Relaxed structures: amorphous Hf77Sr23 oxide

A learned potential made each cell by melting and quenching, and DFT then relaxed it at 0 K.

A cell of the glass, with its volume free (Hf28O64Sr8), relaxed in r2SCAN+rVV10:
100
Lattice="11.1687 0 0 0 11.1687 0 0 0 11.1687" pbc="T T T"
O 8.418 3.275 0.041
O 8.883 6.433 0.042
Hf 7.565 10.894 0.09
O 0.196 3.728 0.298
O 9.514 0.213 0.404
O 3.591 0.988 0.433
O 3.301 8.495 0.411
Hf 4.175 3.762 0.548
O 5.565 10.38 0.477
O 8.437 9.031 0.695
Hf 7.692 4.964 0.848
O 1.678 6.272 1.115
O 11.035 8.529 1.214
Hf 1.775 0.988 1.326
O 5.69 4.97 1.437
O 2.507 3.38 1.722
O 7.132 0.706 1.846
Hf 0.73 4.734 1.84
Hf 1.845 8.196 1.841
Hf 5.097 0.737 1.868
Sr 5.13 7.315 2.013
Hf 9.316 7.446 1.98
Sr 9.124 1.963 2.144
O 1.8 10.292 2.073
O 7.518 6.646 2.27
O 4.911 2.739 2.394
O 10.152 5.622 2.377
O 0.352 1.691 2.646
O 7.776 3.869 2.675
O 3.173 1.067 3.043
O 3.334 8.475 3.216
Hf 5.944 4.221 3.376
O 5.176 10.68 3.458
O 4.097 5.248 3.597
Hf 3.062 3.17 3.731
O 0.881 7.546 3.717
O 1.377 4.497 3.752
O 9.276 8.247 3.81
Hf 3.146 10.315 3.898
Sr 7.541 10.054 4.32
Sr 9.13 4.813 4.434
O 9.89 10.758 4.381
Hf 0.138 1.015 4.532
O 9.526 2.259 4.848
O 1.228 10.39 4.785
O 4.834 3.237 4.928
Hf 10.855 8.941 4.88
O 1.949 2.079 5.012
O 6.552 5.358 4.975
Hf 1.268 6.023 5.12
Hf 4.454 5.465 5.658
O 2.898 6.872 5.85
O 5.246 7.469 5.759
O 3.838 10.222 5.849
O 0.016 4.529 6.048
O 2.688 4.461 6.078
O 11.142 7.198 6.104
Sr 5.014 1.217 6.296
O 7.661 0.375 6.522
O 7.607 8.736 6.46
O 0.106 1.467 6.587
O 8.725 5.756 6.582
Hf 7.03 6.812 6.586
Hf 9.205 1.649 6.79
Hf 1.54 2.977 6.836
Hf 3.708 8.474 6.783
O 10.197 9.432 6.815
O 1.821 8.739 7.316
O 5.38 5.458 7.479
Hf 10.107 4.85 7.686
O 2.871 1.813 7.774
Hf 8.38 10.044 7.827
O 8.743 3.207 8.047
Hf 0.019 8.139 8.043
Sr 1.443 10.991 8.121
O 9.713 0.372 8.274
O 5.58 2.256 8.343
O 0.402 3.562 8.433
O 7.226 6.964 8.567
O 4.41 7.961 8.629
O 10.915 6.282 8.762
O 3.857 10.761 9.142
O 9.514 8.859 9.308
Hf 5.349 6.186 9.367
O 7.088 9.709 9.449
Hf 4.053 1.611 9.526
Hf 7.065 2.903 9.569
O 0.829 9.114 9.625
O 7.678 1.076 9.834
Sr 1.601 5.152 9.955
Sr 10.303 2.099 10.084
O 6.71 4.875 10.147
O 2.988 3.138 10.168
Hf 7.9 7.868 10.207
Hf 4.547 9.258 10.293
O 3.972 5.472 10.574
O 0.811 0.347 10.841
O 5.935 7.637 10.81
O 5.511 2.46 10.91
Hf 10.694 9.841 10.933

A cell of the glass, with its volume free (Hf28O64Sr8), relaxed in r2SCAN+rVV10:
100
Lattice="11.2183 0 0 0 11.2183 0 0 0 11.2183" pbc="T T T"
O 3.508 6.376 0.014
Hf 5.115 9.606 0.046
Hf 1.845 7.497 0.079
Sr 9.739 8.648 0.171
Sr 5.142 2.12 0.432
O 7.291 9.296 0.511
O 10.948 3.401 0.582
Hf 1.978 10.663 0.578
O 2.988 3.123 0.683
O 7.763 1.733 1.027
O 9.626 10.919 0.96
Hf 10.044 1.722 1.07
O 3.943 11.118 1.154
O 0.812 0.979 1.458
Sr 4.539 5.361 1.902
Sr 10.812 5.371 2.042
O 1.472 7.021 2.013
O 5.11 8.933 1.997
Hf 2.075 2.468 2.233
Hf 7.092 8.476 2.417
O 9.118 8.205 2.47
O 1.986 9.713 2.528
O 6.748 6.349 2.642
O 5.634 2.02 2.88
Hf 7.514 1.394 3.065
O 9.625 1.702 3.056
O 1.024 3.831 3.131
Hf 3.897 10.303 3.095
O 7.212 10.563 3.075
O 3.626 3.58 3.318
O 2.846 0.918 3.384
Sr 11.173 11.049 3.733
Hf 1.823 7.807 3.823
O 7.838 3.396 3.897
O 3.411 6.215 3.975
O 9.382 6.023 4.059
Hf 7.498 5.306 4.187
O 3.615 8.681 4.245
O 7.288 8.344 4.419
O 0.101 8.701 4.367
Hf 4.364 1.941 4.458
Hf 9.41 8.13 4.482
Hf 2.316 4.539 4.564
O 0.826 6.032 4.639
O 5.017 11.184 4.628
O 7.741 0.988 5.086
Hf 6.879 10.257 5.24
O 2.462 2.64 5.326
Hf 9.111 2.453 5.556
O 6.255 6.026 5.645
Hf 4.379 7.224 5.575
O 8.979 9.766 5.579
O 10.669 1.127 5.783
O 11.034 3.571 5.784
Hf 10.534 5.453 5.833
O 5.214 2.764 6.035
O 8.577 4.616 6.059
O 5.394 8.882 6.055
O 2.408 7.627 6.218
O 3.398 5.053 6.321
O 9.423 7.194 6.446
Hf 1.152 1.892 6.667
O 2.28 0.265 7.103
Hf 7.597 5.937 7.343
O 7.099 10.228 7.299
O 8.593 2.194 7.468
O 0.501 5.55 7.55
Hf 4.501 3.67 7.624
Hf 8.951 9.223 7.607
Hf 2.459 6.277 7.7
O 10.563 10.455 7.689
O 4.439 7.164 7.782
O 2.724 2.667 7.942
Hf 5.659 8.896 8.049
O 7.406 7.759 8.07
O 6.118 4.922 8.281
Hf 9.771 0.935 8.429
Sr 1.395 9.558 8.38
O 0.182 2.034 8.45
Hf 3.579 0.824 8.593
O 8.954 5.355 8.805
O 4.32 10.186 8.757
O 5.043 2.234 8.979
O 3.432 4.98 8.983
O 10.089 8.135 8.96
Hf 10.679 6.353 9.142
O 1.561 7.225 9.233
O 8.656 10.441 9.337
Sr 7.618 3.445 9.682
Hf 4.954 6.043 9.875
Sr 1.526 3.318 10.043
O 5.551 8.015 10.028
O 2.347 0.593 10.103
O 9.234 1.585 10.267
O 5.987 0.091 10.646
O 5.851 4.741 11.03
O 0.743 9.306 11.027
Hf 7.948 11.178 11.038
O 11.123 6.416 11.062
O 3.158 9.049 11.091

A cell of the glass, with its volume free (Hf28O65Sr9), relaxed in r2SCAN+rVV10:
102
Lattice="11.2942 0 0 0 11.2942 0 0 0 11.2942" pbc="T T T"
O 10.927 9.95 0.188
O 2.19 3.681 0.444
O 3.299 6.001 0.483
Hf 10.84 7.684 0.466
O 4.644 0.993 1.223
O 4.961 4.137 1.223
O 7.764 1.128 1.338
Hf 6.065 2.44 1.295
Hf 2.983 7.975 1.291
O 10.65 3.782 1.462
O 7.581 4.03 1.607
O 2.98 10.058 1.597
Hf 6.275 5.779 1.809
Hf 0.91 10.49 1.784
O 10.418 6.443 1.93
O 0.894 8.485 1.969
O 4.987 7.465 2.116
Hf 3.257 4.819 2.173
Hf 9.235 4.873 2.506
O 1.113 1.155 2.661
O 2.665 6.675 2.831
Hf 0.252 2.933 2.989
O 7.77 6.231 3.016
O 10.466 10.765 3.172
Hf 7.898 1.144 3.344
O 1.845 4.003 3.308
Sr 3.93 0.14 3.374
O 6.2 2.104 3.374
O 9.306 2.648 3.393
O 4.801 5.187 3.496
O 7.459 10.449 3.82
Sr 0.535 6.851 4.006
O 1.833 10.173 3.962
Hf 4.396 7.209 4.115
O 10.125 4.794 4.32
O 4.718 9.23 4.464
Hf 0.665 0.25 4.647
Hf 9.333 9.959 4.707
O 9.924 8.129 4.948
O 0.078 2.275 5.024
O 8.692 0.986 5.28
O 2.818 6.688 5.307
Sr 8.275 6.446 5.401
O 5.926 6.872 5.388
O 5.039 0.501 5.478
Hf 9.451 2.992 5.517
Hf 6.177 10.247 5.534
Sr 4.874 3.252 5.618
O 2.058 0.965 5.916
O 7.786 4.129 5.918
O 10.805 10.614 5.958
O 8.136 9.884 6.39
O 2.421 3.815 6.52
Sr 3.1 10.116 6.535
Hf 1.116 2.484 6.927
O 10.762 3.772 7.011
Hf 2.462 5.814 7.048
O 5.504 9.011 6.984
O 4.408 5.198 7.313
O 0.533 6.381 7.35
Hf 5.339 6.912 7.293
O 8.792 2.246 7.368
O 3.346 7.749 7.521
Sr 10.512 8.598 7.467
Hf 8.424 0.298 7.655
O 6.361 0.004 7.766
O 5.839 2.875 7.92
Hf 7.571 3.832 7.888
O 6.906 5.774 8.108
O 9.286 6.736 8.301
Hf 10.61 5.212 8.543
O 1.236 1.227 8.553
O 9.902 10.734 8.723
O 1.131 9.37 8.855
Hf 5.736 9.572 8.912
O 3.721 10.144 8.953
O 2.721 6.084 9.195
O 5.571 7.558 9.242
O 7.662 9.073 9.208
Hf 5.839 1.421 9.334
O 1.084 3.92 9.289
O 8.954 4.275 9.265
Hf 2.743 8.289 9.37
O 7.89 1.03 9.497
Hf 7.753 7.118 9.68
Hf 0.259 11.025 9.736
O 3.781 1.557 9.974
Sr 4.955 4.916 10.006
Hf 1.752 2.199 10.371
O 11.027 6.014 10.429
O 5.812 10.921 10.473
O 6.375 2.849 10.612
O 11.154 1.533 10.725
Hf 1.64 5.396 10.685
O 1.563 7.602 11.016
O 3.938 8.81 10.963
Sr 9.072 2.707 11.069
O 9.001 7.911 11.102
Sr 8.339 10.422 11.132
O 1.846 0.156 11.165
O 6.758 6.144 11.203
Hf 3.846 10.973 11.158
